Relaxed structures from a DFT study of interstitial H near the interface of SiO2 on Si0.75Ge0.25(001) strained to Si

They can include metastable forms and reference structures, such as a clean host or a free molecule. Learned potentials proposed many of the starting structures, and made any amorphous part.

A periodic cell (Ge20H7O69Si113, charge -1), relaxed in r2SCAN:
209
Lattice="10.8886 0 0 0 10.8886 0 0.5327 0.1803 30.2467" pbc="T T T"
O 8.367 2.714 0.222
O 2.838 8.217 0.171
Si 1.302 1.281 0.639
Si 4.5 4.134 0.6
Si 1.663 7.139 0.603
Si 3.966 9.334 0.632
Si 7.307 1.554 0.733
Si 9.488 3.794 0.778
Si 7.489 7.397 0.774
Si 9.185 9.112 0.767
Si 2.865 5.431 1.795
Si 2.835 0.054 1.949
Si 8.36 5.526 1.944
Si 5.613 8.222 1.946
Si 5.728 2.761 2.033
Si 0.131 8.226 2.003
Si 0.092 2.624 2.127
Si 8.339 10.867 2.103
Si 4.228 6.789 3.244
Si 4.237 1.415 3.3
Si 1.544 4.088 3.276
Si 7.035 4.155 3.377
Si 9.722 6.81 3.372
Si 1.502 9.582 3.355
Si 6.883 9.573 3.404
Si 9.663 1.31 3.501
Si 2.899 8.186 4.649
Si 2.903 2.778 4.688
Ge 0.175 5.415 4.739
Ge 5.56 5.454 4.722
Si 8.319 8.198 4.704
Ge 5.525 0.038 4.777
Si 8.347 2.773 4.768
Ge 0.151 10.849 4.842
Ge 1.547 1.421 6.146
Si 4.212 4.095 6.141
Ge 1.555 6.848 6.117
Ge 6.961 6.852 6.135
Si 4.178 9.516 6.137
Ge 6.953 1.428 6.159
Si 9.691 4.076 6.171
Si 9.63 9.496 6.181
Si 5.566 2.772 7.537
Si 8.323 5.445 7.512
Si 2.886 5.46 7.53
Si 0.132 8.168 7.521
Si 5.561 8.206 7.524
Si 2.863 10.89 7.527
Si 8.306 10.9 7.537
Si 0.146 2.742 7.556
Si 4.201 1.399 8.867
Si 9.649 1.385 8.911
Si 1.528 4.089 8.892
Si 6.963 4.099 8.892
Si 4.215 6.845 8.905
Si 9.663 6.81 8.876
Si 1.49 9.53 8.881
Si 6.93 9.551 8.891
Si 8.305 8.178 10.22
Si 2.892 2.754 10.268
Si 8.304 2.758 10.29
Ge 11.011 5.42 10.27
Ge 5.581 5.451 10.286
Si 2.855 8.213 10.273
Ge 5.534 10.924 10.268
Ge 11.002 10.873 10.291
Si 9.602 9.491 11.648
Ge 1.536 1.388 11.678
Ge 6.893 1.431 11.708
Si 4.222 4.086 11.695
Si 9.657 4.08 11.701
Ge 1.514 6.81 11.679
Ge 6.977 6.848 11.695
Si 4.166 9.584 11.681
Si 11.036 2.733 13.047
Si 10.937 8.123 13.017
Si 5.55 8.25 12.997
Si 8.227 10.838 12.993
Si 2.909 5.445 13.074
Si 8.331 5.444 13.096
Si 2.856 10.919 13.137
Si 5.528 2.795 13.168
Si 9.606 1.308 14.26
Si 1.417 9.453 14.33
Si 1.546 4.069 14.414
Si 4.255 6.908 14.378
Si 6.873 9.54 14.429
Si 6.966 4.152 14.505
Si 9.637 6.817 14.5
Si 4.168 1.436 14.573
Si 10.88 10.761 15.602
Si 8.362 2.669 15.705
Si 2.799 8.18 15.724
Ge 11.083 5.432 15.815
Ge 5.747 5.751 15.843
Si 8.245 8.217 15.811
Ge 5.57 10.929 15.904
Si 2.986 2.974 15.972
O 1.036 0.878 16.367
Si 10.06 3.646 16.979
Si 4.181 4.61 17.081
Si 1.795 6.593 17.14
Si 3.96 9.633 17.118
Si 9.394 9.754 17.095
Si 7.286 1.172 17.15
Si 0.758 2.018 17.489
O 2.272 2.634 17.473
Ge 6.91 7.184 17.511
O 8.353 10.912 17.644
O 3.011 5.62 17.657
H 3.027 10.571 17.802
O 5.008 3.983 18.33
H 9.637 4.036 18.334
O 9.976 8.974 18.414
O 6.785 2.013 18.453
O 1.075 7.218 18.457
Si 5.338 8.589 18.646
O 11.08 1.263 18.804
Si 6.308 3.419 19.1
O 7.544 4.475 19.108
O 9.557 6.444 19.222
Si 10.607 7.694 19.195
Si 7.979 6.029 19.388
O 5.972 9.863 19.486
O 4.731 7.565 19.781
Si 10.844 1.29 20.412
O 5.824 3.156 20.598
O 11.017 8.182 20.676
O 4.629 0.837 20.926
O 9.281 1.24 20.873
O 0.614 2.668 20.893
O 7.66 6.295 20.96
Si 5.625 10.457 20.968
O 0.653 10.823 20.978
O 3.197 3.019 21.087
Si 4.643 2.391 21.395
Si 4.518 7.727 21.392
O 1.552 5.014 21.616
Si 10.905 9.483 21.642
O 6.999 10.937 21.64
O 2.995 7.308 21.726
Si 1.764 3.396 21.758
O 4.861 9.268 21.771
O 9.324 9.736 21.897
Si 8.553 0.275 21.985
O 5.486 6.761 22.234
Si 6.958 6.13 22.425
Si 2.276 6.116 22.557
O 5.035 2.58 22.942
O 6.842 4.588 22.905
O 0.796 9.219 23.02
O 1.599 2.823 23.248
O 3.405 5.286 23.36
O 8.681 0.873 23.465
O 7.749 6.985 23.54
O 1.26 6.732 23.637
Si 6.049 3.493 23.823
H 1.89 3.273 24.05
Si 0.659 8.123 24.204
O 10.003 7.882 24.515
O 7.028 2.505 24.59
Si 7.843 1.128 24.851
O 5.177 4.286 24.928
Si 3.79 5.095 24.913
Si 8.58 7.264 24.908
O 6.838 10.728 25.047
H 10.737 1.875 25.297
O 1.438 8.618 25.509
O 2.56 4.264 25.565
O 3.991 6.518 25.619
O 8.757 5.861 25.683
O 7.872 8.377 25.844
O 5.335 8.751 25.985
Si 6.758 9.519 26.118
O 8.713 1.263 26.156
H 2.916 10.52 26.252
Si 10.146 2.125 26.635
Si 4.518 7.566 26.725
Si 2.18 9.354 26.75
O 9.27 3.555 26.944
Si 2.111 3.685 27.035
O 0.749 2.939 27.076
Si 9.088 5.128 27.1
O 3.223 8.268 27.399
O 3.337 2.729 27.483
O 6.899 10.105 27.63
O 5.606 4.109 27.666
O 10.408 5.899 27.718
O 5.472 6.774 27.778
O 10.355 1.039 27.921
O 1.111 9.809 27.862
O 5.471 1.432 27.973
O 2.037 4.969 28.05
O 7.815 5.47 28.075
Si 4.748 2.849 28.215
Si 6.23 5.448 28.337
Si 6.22 0.203 28.705
Si 11.009 10.744 28.743
Si 0.711 5.563 28.764
O 9.922 9.735 29.443
O 1.271 6.858 29.577
H 7.747 7.384 29.581
O 5.14 10.213 29.552
O 7.296 0.87 29.712
O 4.52 3.157 29.801
O 10.961 4.509 29.817
H 2.438 2.394 29.928
O 5.938 5.364 29.95
O 0.938 0.384 30.057

A periodic cell (Ge20H7O69Si113, charge -1), relaxed in r2SCAN:
209
Lattice="10.8886 0 0 0 10.8886 0 0.5327 0.1803 30.2467" pbc="T T T"
O 2.83 8.212 0.163
O 8.332 2.731 0.259
Si 4.387 4.15 0.604
Si 1.664 7.121 0.586
Si 3.956 9.334 0.626
Si 1.316 1.236 0.719
Si 7.252 1.577 0.738
Si 9.153 9.119 0.737
Si 9.458 3.784 0.845
Si 7.471 7.382 0.751
Si 2.812 5.432 1.845
Si 5.597 8.204 1.933
Si 2.865 0.041 1.998
Si 5.68 2.792 2.019
Si 8.334 5.531 1.972
Si 0.102 8.216 1.962
Si 8.291 10.862 2.084
Si 0.067 2.592 2.164
Si 4.244 1.421 3.327
Si 1.51 4.068 3.308
Si 4.213 6.782 3.253
Si 1.483 9.557 3.345
Si 7.001 4.153 3.384
Si 9.716 6.813 3.373
Si 6.864 9.553 3.4
Si 9.623 1.277 3.51
Si 2.888 2.765 4.706
Ge 5.54 5.447 4.737
Si 2.881 8.174 4.653
Si 8.309 8.191 4.706
Si 8.319 2.758 4.767
Ge 0.15 5.408 4.753
Ge 0.131 10.821 4.839
Ge 5.527 10.915 4.786
Ge 1.529 1.397 6.145
Ge 1.548 6.829 6.125
Ge 6.954 6.84 6.138
Si 4.166 9.504 6.135
Ge 6.948 1.41 6.173
Si 4.201 4.08 6.154
Si 9.669 4.059 6.171
Si 9.62 9.476 6.191
Si 5.558 2.754 7.545
Si 2.878 5.444 7.54
Si 8.311 5.428 7.516
Si 11.014 8.147 7.527
Si 5.553 8.194 7.523
Si 2.853 10.873 7.528
Si 8.304 10.884 7.547
Si 0.134 2.725 7.552
Si 4.194 1.377 8.869
Si 9.648 1.367 8.916
Si 1.521 4.066 8.892
Si 6.958 4.08 8.897
Si 4.214 6.828 8.907
Si 9.66 6.786 8.879
Si 1.487 9.509 8.884
Si 6.924 9.532 8.893
Si 8.303 8.156 10.219
Si 2.889 2.733 10.269
Si 8.306 2.74 10.292
Ge 5.58 5.433 10.289
Ge 11.01 5.398 10.273
Si 2.857 8.194 10.274
Ge 5.531 10.905 10.27
Ge 11.003 10.852 10.293
Si 9.602 9.467 11.646
Ge 1.542 1.361 11.678
Ge 6.897 1.409 11.708
Si 4.226 4.061 11.693
Si 9.662 4.055 11.705
Ge 1.52 6.786 11.676
Ge 6.984 6.824 11.697
Si 4.172 9.559 11.684
Si 11.043 2.704 13.046
Si 10.941 8.098 13.011
Si 5.562 8.226 12.999
Si 8.229 10.812 12.991
Si 2.918 5.422 13.07
Si 8.339 5.42 13.098
Si 2.864 10.895 13.136
Si 5.539 2.776 13.167
Si 9.612 1.276 14.255
Si 1.424 9.424 14.321
Si 1.561 4.04 14.403
Si 4.276 6.875 14.375
Si 6.886 9.512 14.435
Si 6.98 4.128 14.511
Si 9.649 6.791 14.499
Si 4.187 1.407 14.566
Si 10.898 10.739 15.597
Si 8.377 2.638 15.705
Si 2.812 8.147 15.701
Ge 11.094 5.394 15.803
Si 8.27 8.197 15.816
Ge 5.777 5.738 15.854
Ge 5.582 10.902 15.909
Si 3.02 2.956 15.953
O 1.065 0.88 16.316
Si 10.077 3.613 16.981
Si 4.214 4.585 17.079
Si 1.817 6.553 17.11
Si 3.96 9.598 17.101
Si 9.422 9.734 17.103
Si 7.303 1.145 17.158
Si 0.798 1.996 17.466
O 2.309 2.616 17.45
Ge 6.943 7.172 17.532
O 3.031 5.588 17.638
O 8.37 10.884 17.646
H 3.021 10.533 17.781
O 5.03 3.961 18.335
H 9.641 4.004 18.332
O 1.092 7.179 18.419
O 10.002 8.94 18.413
O 6.807 1.998 18.451
Si 5.342 8.574 18.636
O 11.164 1.213 18.776
Si 6.322 3.392 19.12
O 7.551 4.459 19.145
O 9.585 6.41 19.223
Si 10.641 7.653 19.181
Si 8.007 6.006 19.427
O 5.913 9.879 19.463
O 4.768 7.53 19.767
Si 10.866 1.248 20.375
O 5.828 3.103 20.606
O 11.108 8.128 20.647
O 9.284 1.172 20.733
O 0.611 2.633 20.882
O 4.602 0.809 21.005
O 7.731 6.277 21.008
Si 5.613 10.44 20.973
O 0.67 10.789 20.972
O 3.202 3.006 21.079
Si 4.641 2.377 21.433
Si 4.556 7.677 21.38
O 1.554 4.995 21.613
Si 10.898 9.436 21.587
O 7.005 10.934 21.581
Si 1.762 3.372 21.739
O 3.023 7.283 21.695
O 9.295 9.637 21.689
O 4.907 9.213 21.773
Si 8.577 0.202 21.867
O 5.509 6.681 22.203
Si 2.296 6.102 22.535
Si 6.986 6.069 22.453
O 6.918 4.513 22.892
O 5.016 2.627 22.974
O 0.7 9.195 23.017
O 1.605 2.806 23.237
O 8.843 0.727 23.328
O 3.435 5.282 23.333
O 1.313 6.737 23.635
O 7.679 6.928 23.634
Si 6.101 3.464 23.861
H 2.002 3.257 23.988
Si 0.616 8.086 24.187
H 9.178 2.699 24.43
O 9.988 7.724 24.498
Si 8.328 1.461 24.731
O 6.939 2.407 24.69
O 5.28 4.401 24.91
Si 3.877 5.174 24.876
Si 8.549 7.219 24.973
O 7.307 10.878 25.133
O 2.685 4.277 25.533
O 4.024 6.642 25.526
O 1.331 8.633 25.514
O 8.713 5.813 25.785
O 7.933 8.365 25.928
O 5.467 8.899 25.882
H 2.773 10.652 26.02
O 9.242 1.2 26.138
Si 6.933 9.665 26.074
O 0.724 2.699 26.384
Si 4.577 7.745 26.589
Si 2.139 9.481 26.631
Si 1.993 3.589 26.821
Si 10.155 2.212 26.975
O 3.28 8.482 27.246
O 9.37 3.616 27.298
Si 8.959 5.184 27.252
O 3.102 2.656 27.539
O 5.265 4.2 27.648
O 6.892 10.188 27.642
O 5.41 6.886 27.71
O 1.604 4.795 27.823
O 1.113 9.992 27.785
O 5.352 1.49 27.993
O 10.156 6.052 27.969
O 7.589 5.37 28.093
Si 4.545 2.862 28.227
O 10.537 1.328 28.314
Si 6.001 5.499 28.302
Si 6.158 0.261 28.688
Si 0.574 5.56 28.791
Si 11.087 10.791 28.849
O 9.935 9.782 29.418
O 1.391 6.769 29.501
H 7.718 7.321 29.567
O 5.11 10.25 29.559
O 7.234 0.961 29.681
O 4.37 3.173 29.821
H 2.331 2.33 29.928
O 10.95 4.505 29.899
O 5.716 5.432 29.916
O 1.049 0.205 30.203

A periodic cell (Ge20H7O69Si113, charge -1), relaxed in r2SCAN:
209
Lattice="10.8886 0 0 0 10.8886 0 0.5327 0.1803 30.2467" pbc="T T T"
O 2.828 8.203 0.157
O 8.326 2.719 0.273
Si 4.408 4.111 0.603
Si 1.668 7.103 0.581
Si 3.952 9.326 0.617
Si 1.286 1.289 0.692
Si 9.158 9.111 0.738
Si 7.256 1.567 0.778
Si 7.463 7.386 0.762
Si 9.429 3.797 0.863
Si 2.824 5.414 1.83
Si 5.59 8.21 1.941
Si 2.834 0.049 1.956
Si 5.677 2.775 2.046
Si 8.31 5.535 1.99
Si 0.106 8.202 1.959
Si 8.307 10.851 2.099
Si 0.055 2.614 2.173
Si 4.218 1.407 3.32
Si 1.512 4.076 3.31
Si 4.211 6.776 3.25
Si 1.48 9.558 3.332
Si 6.989 4.152 3.403
Si 9.708 6.813 3.378
Si 6.864 9.554 3.408
Si 9.627 1.282 3.519
Si 2.878 8.175 4.645
Si 2.882 2.763 4.707
Ge 5.532 5.451 4.748
Si 8.306 8.192 4.713
Si 8.316 2.758 4.776
Ge 0.15 5.413 4.756
Ge 0.136 10.821 4.838
Ge 5.515 10.915 4.785
Ge 1.528 1.397 6.149
Ge 1.545 6.838 6.126
Ge 6.952 6.841 6.145
Si 4.162 9.501 6.135
Ge 6.938 1.412 6.175
Si 4.193 4.08 6.159
Si 9.67 4.061 6.176
Si 9.619 9.481 6.192
Si 5.555 2.759 7.55
Si 2.873 5.449 7.542
Si 8.311 5.43 7.521
Si 5.551 8.196 7.527
Si 11.012 8.154 7.532
Si 2.853 10.873 7.53
Si 8.3 10.888 7.547
Si 0.133 2.726 7.556
Si 4.193 1.38 8.872
Si 9.646 1.371 8.919
Si 1.519 4.07 8.896
Si 6.957 4.084 8.901
Si 4.212 6.831 8.911
Si 9.66 6.791 8.883
Si 1.486 9.515 8.889
Si 6.923 9.536 8.895
Si 8.302 8.162 10.222
Si 2.889 2.738 10.272
Si 8.307 2.746 10.296
Ge 5.58 5.439 10.294
Ge 11.009 5.403 10.276
Si 2.857 8.199 10.278
Ge 5.532 10.91 10.273
Ge 11.003 10.859 10.299
Si 9.603 9.471 11.649
Ge 1.541 1.371 11.684
Ge 6.898 1.415 11.707
Si 4.226 4.067 11.698
Si 9.662 4.062 11.711
Ge 1.521 6.791 11.679
Ge 6.985 6.83 11.702
Si 4.173 9.565 11.687
Si 10.942 8.101 13.014
Si 5.564 8.234 13.003
Si 8.23 10.821 12.991
Si 11.046 2.716 13.055
Si 2.918 5.428 13.075
Si 8.342 5.429 13.105
Si 2.866 10.903 13.139
Si 5.545 2.782 13.168
Si 9.611 1.285 14.257
Si 1.426 9.429 14.321
Si 1.562 4.053 14.418
Si 4.278 6.881 14.378
Si 6.889 9.524 14.436
Si 6.985 4.133 14.515
Si 9.655 6.797 14.51
Si 4.192 1.418 14.565
Si 10.905 10.752 15.595
Si 8.388 2.65 15.713
Si 2.814 8.155 15.702
Ge 11.096 5.403 15.831
Si 8.279 8.217 15.814
Ge 5.778 5.74 15.854
Ge 5.587 10.916 15.909
Si 3.03 2.966 15.956
O 1.079 0.904 16.283
Si 10.093 3.605 17.003
Si 4.216 4.596 17.094
Si 1.822 6.574 17.13
Si 3.964 9.61 17.095
Si 9.43 9.755 17.109
Si 7.305 1.162 17.161
Si 0.823 1.986 17.472
O 2.331 2.611 17.451
Ge 6.948 7.178 17.514
O 3.036 5.605 17.645
O 8.372 10.9 17.647
H 3.026 10.539 17.782
O 5.034 3.974 18.347
H 9.648 3.985 18.353
O 1.115 7.229 18.435
O 9.999 8.96 18.42
O 6.811 2.013 18.455
Si 5.343 8.567 18.62
O 11.202 1.156 18.754
Si 6.327 3.407 19.131
O 7.558 4.476 19.136
O 9.605 6.416 19.176
Si 10.644 7.673 19.186
Si 8.03 6.02 19.395
O 5.945 9.861 19.443
O 4.75 7.534 19.746
Si 10.966 1.25 20.369
O 5.866 3.122 20.624
O 9.364 1.171 20.716
O 11.045 8.139 20.672
O 0.731 2.621 20.822
O 4.68 0.808 20.996
O 7.776 6.322 20.976
Si 5.651 10.421 20.951
O 0.731 10.767 20.967
O 3.276 2.996 21.215
Si 4.546 7.674 21.364
Si 4.703 2.365 21.478
O 1.606 4.944 21.621
Si 10.962 9.446 21.632
O 7.069 10.865 21.555
O 3.032 7.257 21.706
Si 8.619 0.26 21.84
O 4.92 9.21 21.753
Si 1.789 3.291 21.917
O 9.384 9.722 21.894
O 5.548 6.705 22.167
Si 7.025 6.122 22.413
Si 2.341 6.027 22.538
O 6.985 4.572 22.88
O 5.263 2.503 22.996
O 0.815 9.149 23.024
O 8.733 0.99 23.267
O 3.551 5.291 23.319
O 1.614 2.829 23.373
O 7.713 6.988 23.599
O 1.387 6.68 23.672
Si 6.209 3.504 23.841
H 10.514 3.693 23.899
H 9.844 4.01 24.036
Si 0.696 8.033 24.184
O 10.044 7.717 24.485
Si 8.115 1.24 24.726
O 7.236 2.595 24.702
O 5.339 4.347 24.911
Si 3.943 5.158 24.859
Si 8.597 7.228 24.932
O 7.209 10.835 25.156
O 4.168 6.642 25.482
O 1.359 8.597 25.533
O 2.771 4.413 25.651
O 9.344 1.431 25.756
O 8.693 5.831 25.762
O 7.989 8.394 25.895
O 5.471 8.89 25.988
H 2.836 10.589 26.077
Si 6.927 9.59 26.154
O 0.784 2.707 26.399
Si 4.587 7.683 26.631
Si 2.163 9.425 26.658
Si 2.063 3.591 26.811
Si 10.189 2.25 26.852
O 9.365 3.61 27.222
Si 8.99 5.191 27.216
O 3.275 8.391 27.28
O 3.169 2.62 27.503
O 5.357 4.155 27.653
O 6.993 10.203 27.667
O 5.436 6.846 27.753
O 1.124 9.949 27.798
O 1.65 4.702 27.922
O 10.225 6.028 27.889
O 5.409 1.454 27.971
O 10.375 1.2 28.097
O 7.649 5.381 28.103
Si 4.595 2.832 28.21
Si 6.057 5.462 28.323
Si 6.187 0.242 28.715
Si 0.595 5.533 28.788
Si 11.041 10.778 28.786
O 9.927 9.761 29.41
O 1.39 6.758 29.498
O 5.13 10.2 29.528
H 7.714 7.326 29.576
O 7.233 0.939 29.727
O 4.419 3.13 29.806
H 2.343 2.415 29.95
O 10.88 4.535 29.901
O 5.771 5.383 29.933
O 0.963 0.345 30.113

A periodic cell (Ge20H7O69Si113, charge +1), relaxed in r2SCAN:
209
Lattice="10.8886 0 0 0 10.8886 0 0.5327 0.1803 30.2467" pbc="T T T"
O 2.81 8.207 0.14
O 8.313 2.724 0.236
Si 1.654 7.117 0.601
Si 3.933 9.324 0.632
Si 1.292 1.283 0.707
Si 4.409 4.116 0.656
Si 7.249 1.573 0.773
Si 9.424 3.797 0.832
Si 7.453 7.385 0.771
Si 9.143 9.105 0.759
Si 2.813 5.426 1.843
Si 5.578 8.213 1.944
Si 2.831 0.046 1.973
Si 8.318 5.532 1.981
Si 0.096 8.209 1.976
Si 5.683 2.77 2.068
Si 8.295 10.858 2.096
Si 0.051 2.626 2.152
Si 4.214 1.406 3.334
Si 1.502 4.079 3.314
Si 4.204 6.785 3.261
Si 1.472 9.563 3.347
Si 6.998 4.157 3.408
Si 9.703 6.811 3.385
Si 6.853 9.56 3.409
Si 9.619 1.296 3.508
Si 2.874 2.767 4.71
Ge 5.531 5.456 4.747
Si 2.87 8.18 4.656
Si 8.297 8.195 4.712
Si 8.315 2.763 4.781
Ge 0.143 5.415 4.763
Ge 0.125 10.836 4.836
Ge 5.511 10.915 4.795
Ge 1.538 6.84 6.131
Ge 6.945 6.847 6.146
Si 4.156 9.504 6.143
Ge 1.521 1.403 6.152
Ge 6.934 1.416 6.177
Si 4.189 4.084 6.157
Si 9.665 4.064 6.182
Si 9.611 9.488 6.187
Si 5.549 2.763 7.548
Si 8.304 5.435 7.521
Si 2.87 5.452 7.542
Si 5.545 8.198 7.53
Si 11.004 8.161 7.528
Si 2.845 10.879 7.531
Si 8.294 10.891 7.547
Si 11.016 2.73 7.56
Si 4.186 1.385 8.871
Si 9.64 1.373 8.918
Si 1.514 4.074 8.895
Si 6.95 4.088 8.899
Si 4.206 6.834 8.911
Si 9.652 6.797 8.88
Si 1.478 9.519 8.887
Si 6.917 9.539 8.895
Si 8.296 8.166 10.22
Si 2.882 2.742 10.271
Si 8.3 2.749 10.291
Ge 5.573 5.441 10.292
Ge 11.003 5.407 10.27
Si 2.85 8.204 10.274
Ge 5.525 10.913 10.269
Ge 10.995 10.863 10.297
Si 9.596 9.475 11.646
Ge 1.533 1.374 11.681
Ge 6.892 1.418 11.702
Si 4.219 4.069 11.694
Si 9.656 4.066 11.703
Ge 1.514 6.794 11.671
Ge 6.978 6.834 11.697
Si 4.165 9.57 11.682
Si 10.938 8.104 13.005
Si 5.556 8.238 12.996
Si 8.224 10.827 12.987
Si 11.037 2.72 13.05
Si 2.91 5.433 13.067
Si 8.335 5.432 13.096
Si 2.858 10.906 13.135
Si 5.537 2.781 13.161
Si 9.604 1.29 14.256
Si 1.418 9.431 14.313
Si 1.554 4.059 14.408
Si 4.266 6.889 14.369
Si 6.878 9.53 14.428
Si 6.979 4.131 14.501
Si 9.65 6.799 14.496
Si 4.185 1.419 14.561
Si 10.898 10.751 15.586
Si 8.37 2.651 15.711
Si 2.802 8.159 15.7
Ge 11.091 5.412 15.82
Ge 5.765 5.733 15.834
Si 8.278 8.224 15.796
Si 3.026 2.974 15.941
Ge 5.577 10.916 15.909
O 1.081 0.882 16.3
Si 10.079 3.615 16.983
Si 4.204 4.602 17.081
Si 1.817 6.575 17.122
Si 3.954 9.608 17.098
Si 9.418 9.759 17.097
Si 7.295 1.158 17.16
Si 0.816 2.006 17.435
O 2.322 2.624 17.447
Ge 6.938 7.177 17.477
O 3.03 5.608 17.658
O 8.369 10.905 17.663
H 3.033 10.526 17.826
O 5.01 3.975 18.355
H 9.666 3.974 18.353
O 1.113 7.22 18.447
O 9.992 8.972 18.426
O 6.792 1.996 18.475
Si 5.349 8.555 18.599
O 11.216 1.209 18.763
Si 6.316 3.408 19.102
O 7.55 4.468 19.137
O 9.595 6.414 19.186
Si 10.633 7.673 19.161
Si 8.012 6.023 19.339
O 5.949 9.846 19.454
O 4.785 7.523 19.768
Si 10.923 1.237 20.341
O 5.849 3.151 20.623
O 9.331 1.176 20.705
O 11.025 8.129 20.67
O 0.665 2.603 20.905
O 7.748 6.31 20.949
Si 5.642 10.415 20.938
O 4.658 0.805 20.997
O 0.695 10.777 20.974
O 3.259 2.975 21.274
Si 4.574 7.683 21.363
Si 4.723 2.354 21.454
O 1.591 4.971 21.637
Si 10.924 9.44 21.604
O 7.034 10.899 21.581
O 3.054 7.272 21.726
Si 8.59 0.264 21.827
Si 1.772 3.348 21.798
O 4.932 9.212 21.779
O 9.347 9.72 21.894
O 5.536 6.696 22.223
Si 7.023 6.118 22.37
Si 2.348 6.072 22.543
O 7.041 4.59 22.95
O 5.238 2.522 22.995
O 0.771 9.162 23.013
O 8.727 1.001 23.259
O 1.492 2.846 23.309
O 3.494 5.248 23.343
O 7.769 6.982 23.56
O 1.368 6.692 23.67
Si 6.201 3.498 23.838
H 1.975 3.241 24.042
Si 0.732 8.075 24.188
O 10.092 7.717 24.586
Si 8.105 1.218 24.717
O 7.243 2.602 24.705
O 5.345 4.364 24.907
Si 3.922 5.13 24.884
Si 8.597 7.345 24.867
H 8.374 5.048 25.063
O 7.208 10.803 25.139
O 2.745 4.226 25.545
O 1.433 8.652 25.497
O 4.057 6.584 25.562
O 9.347 1.429 25.732
O 8.684 5.745 25.671
O 7.957 8.365 25.916
O 5.452 8.83 25.941
H 2.863 10.642 26.133
Si 6.872 9.586 26.163
O 0.755 2.721 26.405
Si 4.546 7.674 26.658
Si 2.173 9.471 26.682
Si 10.175 2.204 26.872
Si 2.046 3.587 26.855
O 9.319 3.581 27.179
Si 8.985 5.137 27.314
O 3.267 8.422 27.302
O 3.13 2.635 27.567
O 5.307 4.166 27.653
O 6.931 10.202 27.653
O 1.644 4.806 27.826
O 10.21 6.05 27.809
O 5.411 6.852 27.764
O 1.082 9.961 27.769
O 5.379 1.462 27.964
O 7.598 5.409 28.023
O 10.349 1.182 28.106
Si 4.578 2.833 28.258
Si 6.003 5.463 28.35
Si 6.152 0.251 28.735
Si 0.586 5.57 28.773
Si 11.026 10.758 28.815
O 9.915 9.741 29.413
O 1.355 6.777 29.498
O 5.097 10.207 29.527
H 7.714 7.335 29.577
O 7.224 0.956 29.7
O 4.423 3.14 29.836
O 10.81 4.512 29.777
H 2.342 2.397 29.948
O 5.787 5.369 29.947
O 0.972 0.342 30.103
